Relaxed crystal structures

Hf3ZrO (C2/c), relaxed in r2SCAN:
{"group": "C2/c", "cell": {"a": 6.474, "b": 11.196, "c": 5.098, "beta": 90.42}, "sites": [["Zr", "4e", 0, 0.3324, 0.25], ["Hf", "4e", 0, 0.8303, 0.25], ["Hf", "8f", 0.2473, 0.0834, 0.254], ["O", "4c", 0.25, 0.25, 0]]}
